Relaxed structures from a DFT study of the gas-phase reaction HfCl4 + cyclo[OSiH2OSiH2] → Hf(OSiH2OSiH2Cl)Cl3; second reactant: a molecular model of a siloxane ring of two Si, surface modeled: silica

They can include metastable forms and fragments. Learned potentials proposed many of the starting structures.

A free molecule (4 Cl, 4 H, 1 Hf, 2 O and 2 Si atoms, singlet), relaxed in ωB97X-D3(BJ):
13
pbc="F F F"
Hf -0.938 -0.857 1.653
Cl 0.19 -2.682 2.61
Cl -0.567 1.319 2.454
Cl -3.13 -1.244 2.341
O -1.127 -0.863 -0.262
Si -0.752 -0.196 -1.702
H -0.192 -1.235 -2.594
H -1.931 0.47 -2.289
O 0.394 0.964 -1.452
Si 1.698 1.195 -0.524
H 2.94 1.159 -1.317
H 1.569 2.405 0.303
Cl 1.844 -0.435 0.779

The reactants' complex (4 Cl, 4 H, 1 Hf, 2 O and 2 Si atoms, singlet), relaxed in ωB97X-D3(BJ):
13
pbc="F F F"
Hf 0.768 1.758 -0.397
Cl 1.054 1.952 1.902
Cl -1.525 2.187 -0.91
Cl 2.494 0.346 -1.255
Cl 1.611 3.749 -1.285
O -0.956 -2.223 0.688
Si 0.559 -1.768 0.156
H 0.988 -2.49 -1.05
H 1.569 -1.686 1.221
O -0.125 -0.234 -0.198
Si -1.668 -0.754 0.343
H -2.655 -0.83 -0.744
H -2.113 -0.008 1.53
